Relaxed structures from a DFT study of F on C's site next to interstitial F in SiC (P63mc); 4H polytype, on the quasi-cubic site of C

They can include metastable forms, forms that only their symmetry keeps from distorting, and reference structures, such as a clean host or a free molecule. Many lattices were held, and may come from another functional. Learned potentials proposed many of the starting structures, and made any amorphous part.

A supercell with the defect (79 C, 2 F and 80 Si atoms, charge +1, net moment 1 μB), relaxed in HSE06:
161
Lattice="-6.1558 10.6622 0 7.6948 -2.6655 -10.0772 -12.3116 -5.3311 0" pbc="T T T"
Si -6.148 -5.329 -10.069
Si 4.609 -2.678 -10.072
F -10.078 2.287 -8.799
C -3.096 -5.367 -8.193
C -6.202 -5.27 -8.188
C -7.702 -2.663 -8.192
C -4.619 -2.661 -8.189
C -1.553 -2.671 -8.191
C 1.5 -2.661 -8.192
C 4.522 -2.664 -8.186
C -9.207 -0.057 -8.203
C -6.141 -0.005 -8.188
C -3.07 0.004 -8.187
C -0.009 0.004 -8.192
C 3.058 0.011 -8.189
C -7.614 2.669 -8.198
C -4.589 2.664 -8.19
C -1.527 2.675 -8.191
C 1.534 2.677 -8.188
C -6.164 5.329 -8.187
C -3.088 5.331 -8.188
C 0.015 5.375 -8.193
Si -3.09 -3.554 -7.558
Si -0.022 -3.556 -7.561
Si -6.173 -3.514 -7.552
Si -7.671 -0.911 -7.555
Si -4.605 -0.887 -7.56
Si -1.543 -0.89 -7.562
Si 1.522 -0.885 -7.563
Si 4.581 -0.871 -7.558
Si -6.103 1.768 -7.553
Si -3.062 1.779 -7.557
Si 0.002 1.779 -7.562
Si 3.069 1.786 -7.559
F -11.525 3.075 -7.6
Si -7.692 4.433 -7.551
Si -4.622 4.436 -7.558
Si -1.548 4.443 -7.556
Si 1.543 4.451 -7.556
Si -3.147 7.103 -7.558
Si -8.959 1.622 -7.53
Si -4.68 -5.93 -7.42
Si -0.287 7.025 -7.415
C -7.692 -6.224 -5.661
C -9.236 -3.551 -5.666
C -3.085 -3.553 -5.667
C -6.167 -3.542 -5.657
C -10.781 -0.881 -5.666
C -7.697 -0.885 -5.661
C -4.618 -0.887 -5.662
C -1.542 -0.888 -5.666
C 1.535 -0.89 -5.667
C -9.244 1.785 -5.699
C -6.153 1.777 -5.661
C -3.078 1.775 -5.661
C -0.002 1.778 -5.667
C -7.702 4.445 -5.659
C -4.623 4.439 -5.663
C -1.545 4.434 -5.66
C -6.167 7.106 -5.667
C -3.095 7.103 -5.664
C -12.359 1.745 -5.596
C -10.77 4.488 -5.6
Si -1.547 -2.665 -5.053
Si -0.003 0.001 -5.054
Si 3.078 0 -5.053
Si 1.537 2.671 -5.054
Si -4.626 7.994 -5.051
Si -6.175 -5.308 -5.007
Si -7.702 -2.659 -5.033
Si -4.621 -2.661 -5.037
Si -9.239 -0.006 -5.04
Si -6.155 0.001 -5.036
Si -3.078 0 -5.041
Si -10.789 2.672 -5.042
Si -7.687 2.674 -5.038
Si -4.614 2.666 -5.035
Si -1.541 2.658 -5.04
Si -6.157 5.332 -5.041
Si -3.085 5.326 -5.04
Si -0.013 5.304 -5.003
Si -9.219 5.352 -5.005
Si -1.574 8 -5.006
C -9.219 -5.335 -3.169
C -10.771 -2.652 -3.171
C -9.235 0.006 -3.154
C 0.007 -0.005 -3.155
C -10.773 2.664 -3.156
C -7.698 2.665 -3.153
C -6.156 5.329 -3.151
C -3.074 5.323 -3.153
C -7.706 7.988 -3.17
C -4.609 7.985 -3.168
C -7.697 -2.662 -3.146
C -4.618 -2.665 -3.148
C -12.313 -0.011 -3.129
C -6.155 0 -3.148
C -3.076 -0.002 -3.145
C -13.858 2.665 -3.132
C -4.616 2.664 -3.147
C -1.536 2.659 -3.144
C -12.314 5.335 -3.134
C -9.227 5.335 -3.131
Si -10.739 -4.424 -2.583
Si -6.156 8.849 -2.58
Si -7.69 -4.437 -2.518
Si -12.309 -1.784 -2.514
Si -9.233 -1.772 -2.522
Si -6.156 -1.775 -2.518
Si -3.079 -1.779 -2.524
Si -13.853 0.883 -2.512
Si -10.772 0.888 -2.516
Si -7.694 0.89 -2.522
Si -4.617 0.889 -2.518
Si -1.54 0.886 -2.531
Si -3.077 3.549 -2.518
Si -15.393 3.556 -2.521
Si -12.312 3.555 -2.515
Si -9.232 3.555 -2.517
Si -6.154 3.554 -2.52
Si -10.769 6.224 -2.513
Si -7.689 6.22 -2.514
Si -4.612 6.208 -2.529
C -10.717 -4.422 -0.708
C -6.147 8.832 -0.702
C -12.307 -1.782 -0.619
C -9.235 -1.777 -0.622
C -6.155 -1.776 -0.622
C -13.849 0.884 -0.621
C -10.77 0.89 -0.623
C -7.695 0.889 -0.627
C -4.611 0.887 -0.622
C -1.506 0.866 -0.588
C -3.069 3.541 -0.623
C -15.386 3.553 -0.623
C -12.305 3.553 -0.623
C -9.231 3.556 -0.624
C -6.155 3.554 -0.624
C -13.83 6.223 -0.627
C -10.764 6.222 -0.621
C -7.688 6.226 -0.618
C -4.607 6.2 -0.635
C -9.232 8.884 -0.625
Si 0.082 -0.043 -0.332
Si -10.773 -2.673 -0.017
Si -7.695 -2.666 0
Si -12.31 0.001 -0.001
Si -9.235 0 -0.003
Si -6.161 0 -0.004
Si -13.843 2.66 -0.001
Si -10.769 2.665 0
Si -7.695 2.665 -0.004
Si -4.616 2.663 -0.001
Si -15.354 5.334 -0.022
Si -12.297 5.329 -0.002
Si -9.228 5.332 -0.003
Si -6.153 5.331 -0.001
Si -3.072 5.32 -0.004
Si -10.776 7.995 -0.002
Si -7.693 8.002 -0.017
Si -4.604 7.963 -0.024
